Relaxed point defects in In4As3P (Pmm2)

Each is one defect in a periodic cell, named by the atoms that it adds and removes. Nearby atoms may have rearranged, and its site needn't be the most stable one. Unless it was free, the lattice is the bulk crystal's, which may come from another functional.

Fe in place of one In atom (As18FeIn23P6, charge -1, atomic moments summing to 3.6 μB), relaxed in r2SCAN+rVV10:
48
Lattice="0 8.5309 -6.0316 0 8.5309 6.0316 12.7926 0 0" pbc="T T T"
As 2.108 8.53 -4.503
As 6.392 8.521 -4.518
As 10.675 8.535 -4.504
In 2.114 10.759 -3.069
In 10.681 10.767 -3.076
In 2.065 6.341 -3.005
In 6.391 6.346 -3.011
In 10.717 6.348 -3.005
In 6.394 10.717 -3.037
As 4.24 2.165 -1.5
As 8.547 2.172 -1.503
As 4.238 6.364 -1.5
As 8.544 6.367 -1.499
As 4.25 10.698 -1.512
As 8.542 10.7 -1.519
As 12.791 10.674 -1.499
As 4.246 14.893 -1.515
As 8.536 14.897 -1.511
As 12.787 14.924 -1.496
As 0 2.348 -1.393
As 12.786 6.198 -1.401
In 12.789 8.461 -0.058
In 4.238 8.533 -0.011
In 8.55 8.539 -0.012
In 4.21 4.263 0.1
In 8.576 4.266 0.101
In 4.255 12.795 0.079
In 8.533 12.795 0.078
In 12.788 12.798 0.067
Fe 0.001 4.278 0.154
P 2.002 4.261 1.423
P 10.789 4.273 1.418
P 6.392 4.266 1.498
As 2.107 8.531 1.53
As 6.394 8.542 1.511
As 10.678 8.533 1.531
P 2.124 12.794 1.518
P 6.394 12.797 1.517
P 10.661 12.798 1.52
In 2.107 6.297 2.959
In 6.393 6.345 2.994
In 10.672 6.299 2.962
In 2.064 10.715 3.03
In 6.393 10.714 3.019
In 10.726 10.718 3.031
In 4.238 8.522 6.019
In 8.544 8.53 6.018
In 12.789 8.606 5.974

Fe in place of one In atom (As18FeIn23P6, charge +1, atomic moments summing to 3.7 μB), relaxed in r2SCAN+rVV10:
48
Lattice="0 8.5309 -6.0316 0 8.5309 6.0316 12.7926 0 0" pbc="T T T"
In 0.021 8.563 -5.993
In 4.233 8.559 -6.001
As 6.395 8.52 -4.497
As 10.674 8.523 -4.484
As 2.152 8.688 -4.365
Fe 2.13 10.752 -3.051
In 6.37 6.315 -3.037
In 10.675 6.31 -3.031
In 2.122 6.361 -3.044
In 6.364 10.716 -3.035
In 10.682 10.712 -3.01
As 0.164 10.694 -1.604
As 4.113 10.69 -1.616
As 0.007 2.164 -1.487
As 4.266 2.164 -1.494
As 8.531 2.166 -1.495
As 0.018 6.338 -1.474
As 4.245 6.335 -1.487
As 8.527 6.341 -1.515
As 8.521 10.69 -1.503
As 0.017 14.927 -1.464
As 4.252 14.931 -1.484
As 8.527 14.912 -1.509
In 4.218 8.536 -0.069
In 0.012 8.55 -0.066
In 8.52 8.515 -0.034
In 0.007 12.769 0.038
In 4.217 12.788 0.032
In 0.015 4.234 0.128
In 4.243 4.237 0.12
In 8.533 4.266 0.096
In 8.518 12.799 0.067
P 6.396 4.275 1.525
P 10.672 4.27 1.546
As 2.126 8.525 1.511
As 6.372 8.548 1.481
As 10.676 8.537 1.491
P 2.12 12.8 1.506
P 6.368 12.776 1.474
P 10.668 12.775 1.487
P 2.15 4.138 1.632
In 2.121 6.334 2.996
In 6.373 6.373 2.993
In 10.674 6.376 3.009
In 2.132 10.714 2.999
In 6.389 10.714 2.992
In 10.656 10.706 2.993
In 8.526 8.53 6.025

Fe in place of one In atom (As18FeIn23P6, charge +3, atomic moments summing to 2.4 μB), relaxed in r2SCAN+rVV10:
48
Lattice="0 8.5309 -6.0316 0 8.5309 6.0316 12.7926 0 0" pbc="T T T"
Fe 0.01 8.548 -5.997
As 10.855 8.498 -4.629
As 1.945 8.574 -4.612
As 6.394 8.527 -4.51
In 2.097 6.335 -3.062
In 6.398 6.314 -3.07
In 6.394 10.731 -3.069
In 10.701 10.721 -3.071
In 10.689 6.307 -3.047
In 2.099 10.75 -3.036
As 4.255 6.391 -1.553
As 8.545 10.656 -1.561
As 4.255 2.196 -1.473
As 8.539 2.181 -1.465
As 0.002 6.332 -1.503
As 8.542 6.381 -1.541
As 4.26 10.675 -1.54
As 12.788 10.725 -1.489
As 4.245 14.883 -1.461
As 8.53 14.868 -1.476
As 0.027 1.948 -1.364
As 12.752 15.149 -1.343
In 4.278 8.524 -0.035
In 8.505 8.523 -0.031
In 12.786 8.522 -0.03
In 0.005 4.222 0.1
In 4.237 4.315 0.086
In 8.537 4.304 0.089
In 4.244 12.745 0.081
In 8.543 12.734 0.067
In 12.776 12.828 0.099
P 2.117 4.315 1.548
P 6.389 4.295 1.495
P 10.68 4.298 1.529
As 2.13 8.54 1.499
As 6.393 8.529 1.535
As 10.658 8.52 1.505
P 2.105 12.774 1.526
P 6.399 12.758 1.489
P 10.665 12.753 1.537
In 6.386 6.347 3.013
In 2.121 6.413 3.031
In 10.646 6.381 3.018
In 10.658 10.647 3.027
In 2.141 10.67 3.013
In 6.391 10.706 3.011
In 4.245 8.539 6.004
In 8.535 8.513 5.996

Fe in place of one In atom (As18FeIn23P6, charge -3, atomic moments summing to 2 μB), loosely relaxed in r2SCAN+rVV10:
48
Lattice="0 8.5309 -6.0316 0 8.5309 6.0316 12.7926 0 0" pbc="T T T"
As 2.108 8.537 -4.511
As 6.39 8.531 -4.514
As 10.688 8.539 -4.503
In 2.098 10.801 -3.114
In 10.691 10.791 -3.094
In 6.395 6.345 -3.005
In 2.035 6.358 -2.983
In 10.787 6.356 -2.98
In 6.385 10.741 -3.033
As 4.224 2.193 -1.511
As 8.551 2.205 -1.505
As 4.236 6.323 -1.502
As 8.567 6.346 -1.516
As 0.004 10.671 -1.499
As 4.231 10.69 -1.517
As 8.545 10.69 -1.517
As 4.241 14.903 -1.517
As 8.554 14.911 -1.512
As 12.789 14.93 -1.5
As 12.764 2.429 -1.325
As 0.021 6.102 -1.321
In 0.001 8.421 -0.1
In 8.554 0.025 -0.015
In 4.226 8.507 -0.024
In 8.552 8.515 -0.021
In 4.244 12.796 0.074
In 8.544 12.799 0.07
In 12.791 12.8 0.062
In 4.141 4.249 0.181
In 8.64 4.282 0.166
Fe 12.776 4.258 0.188
P 1.865 4.275 1.368
P 10.897 4.259 1.378
P 6.398 4.267 1.484
As 2.098 8.526 1.526
As 6.391 8.534 1.508
As 10.687 8.526 1.514
P 2.123 12.802 1.527
P 6.396 12.796 1.506
P 10.664 12.798 1.525
In 2.1 6.268 2.93
In 10.69 6.269 2.924
In 6.402 6.325 2.998
In 6.391 10.713 3.025
In 10.751 10.704 3.043
In 2.004 10.707 3.054
In -0.001 8.642 5.941
In 4.236 8.549 6.006

Fe in place of one In atom (As18FeIn23P6, charge -2, atomic moments summing to 2.7 μB), relaxed in r2SCAN+rVV10:
48
Lattice="0 8.5309 -6.0316 0 8.5309 6.0316 12.7926 0 0" pbc="T T T"
As 2.107 8.536 -4.505
As 6.394 8.532 -4.517
As 10.681 8.537 -4.501
In 2.107 10.788 -3.09
In 10.682 10.795 -3.095
In 2.037 6.357 -2.99
In 6.391 6.351 -3.009
In 10.744 6.355 -2.989
In 6.393 10.728 -3.028
As 4.239 2.179 -1.501
As 8.55 2.183 -1.505
As 4.236 6.352 -1.503
As 8.547 6.355 -1.503
As 4.242 10.69 -1.51
As 8.548 10.698 -1.515
As 12.788 10.687 -1.502
As 4.237 14.896 -1.513
As 8.543 14.904 -1.511
As 12.79 14.914 -1.503
As -0.001 2.359 -1.362
As 12.788 6.179 -1.362
In 12.787 8.46 -0.082
In 4.231 8.521 -0.009
In 8.554 8.528 -0.015
Fe -0.001 4.263 0.137
In 4.178 4.265 0.136
In 8.611 4.267 0.134
In 4.249 12.794 0.08
In 8.538 12.799 0.078
In 12.789 12.801 0.07
P 1.943 4.261 1.382
P 10.845 4.27 1.381
P 6.395 4.267 1.494
As 2.099 8.528 1.529
As 6.394 8.534 1.511
As 10.681 8.528 1.528
P 2.125 12.8 1.528
P 6.394 12.796 1.518
P 10.661 12.798 1.529
In 2.103 6.267 2.935
In 10.678 6.271 2.94
In 6.391 6.336 3.003
In 2.041 10.708 3.042
In 6.394 10.71 3.024
In 10.75 10.707 3.042
In 4.236 8.534 6.016
In 8.553 8.541 6.019
In 12.79 8.606 5.954

Fe in place of one In atom (As18FeIn23P6, atomic moments summing to 4.2 μB), loosely relaxed in r2SCAN+rVV10:
48
Lattice="0 8.5309 -6.0316 0 8.5309 6.0316 12.7926 0 0" pbc="T T T"
As 2.107 8.512 -4.492
As 6.394 8.515 -4.525
As 10.675 8.51 -4.494
In 2.101 10.743 -3.076
In 10.69 10.742 -3.079
In 2.097 6.323 -2.995
In 6.392 6.349 -3.016
In 10.687 6.325 -2.994
In 6.395 10.711 -3.048
As 4.251 2.154 -1.484
As 8.532 2.153 -1.489
As 4.252 6.38 -1.486
As 8.533 6.38 -1.483
As 4.245 10.714 -1.533
As 8.546 10.712 -1.534
As 12.791 10.68 -1.503
As 4.242 14.883 -1.529
As 8.541 14.878 -1.53
As 12.787 14.918 -1.496
As 12.79 2.354 -1.371
As 12.79 6.194 -1.377
In 12.789 0.05 -0.033
In 12.791 8.485 -0.032
In 4.241 8.56 -0.014
In 8.549 8.561 -0.011
In 4.24 17.035 -0.011
In 8.544 17.033 -0.017
Fe 0 4.276 0.132
In 4.224 4.267 0.084
In 8.558 4.263 0.082
In 4.264 12.796 0.076
In 8.524 12.793 0.077
In 12.79 12.796 0.077
P 1.977 4.268 1.4
P 10.811 4.267 1.394
P 6.392 4.266 1.498
As 6.394 8.547 1.506
As 2.112 8.554 1.539
As 10.678 8.555 1.542
P 2.128 12.796 1.513
P 6.394 12.796 1.521
P 10.659 12.796 1.515
In 2.096 6.321 2.959
In 10.686 6.318 2.955
In 6.391 6.351 2.985
In 2.097 10.737 3.038
In 6.391 10.711 3.015
In 10.691 10.739 3.04

Fe in place of one In atom (As18FeIn23P6, charge +2, atomic moments summing to 3 μB), relaxed in r2SCAN+rVV10:
48
Lattice="0 8.5309 -6.0316 0 8.5309 6.0316 12.7926 0 0" pbc="T T T"
As 1.995 8.522 -4.633
As 10.838 8.564 -4.64
As 6.413 8.531 -4.519
In 2.128 6.331 -3.079
In 6.418 6.328 -3.064
In 10.718 6.356 -3.095
In 2.102 10.708 -3.088
In 6.406 10.73 -3.063
In 10.692 10.727 -3.077
As 8.576 6.391 -1.555
As 4.254 10.674 -1.552
As 4.265 2.176 -1.48
As 8.542 2.194 -1.482
As 0.021 6.359 -1.521
As 4.273 6.386 -1.546
As 0.008 10.707 -1.514
As 8.553 10.681 -1.542
As 4.274 14.866 -1.482
As 8.557 14.885 -1.479
As 12.79 2.003 -1.351
As 0.033 15.082 -1.348
Fe 0.02 0.009 0.006
In 0.012 8.531 -0.03
In 4.278 8.528 -0.034
In 8.534 8.53 -0.034
In 0.004 4.252 0.076
In 4.259 4.3 0.075
In 8.565 4.315 0.081
In 4.255 12.745 0.082
In 0.02 12.81 0.064
In 8.557 12.758 0.078
P 2.13 4.295 1.518
P 6.413 4.292 1.488
P 10.692 4.321 1.535
As 2.141 8.52 1.516
As 6.41 8.53 1.522
As 10.679 8.534 1.518
P 2.119 12.746 1.534
P 6.409 12.767 1.49
P 10.698 12.77 1.521
In 6.415 6.344 3.006
In 2.132 6.364 3.032
In 10.706 6.394 3.048
In 2.119 10.654 3.043
In 6.4 10.711 3.003
In 10.677 10.684 3.028
In 4.268 8.517 5.993
In 8.553 8.537 5.993
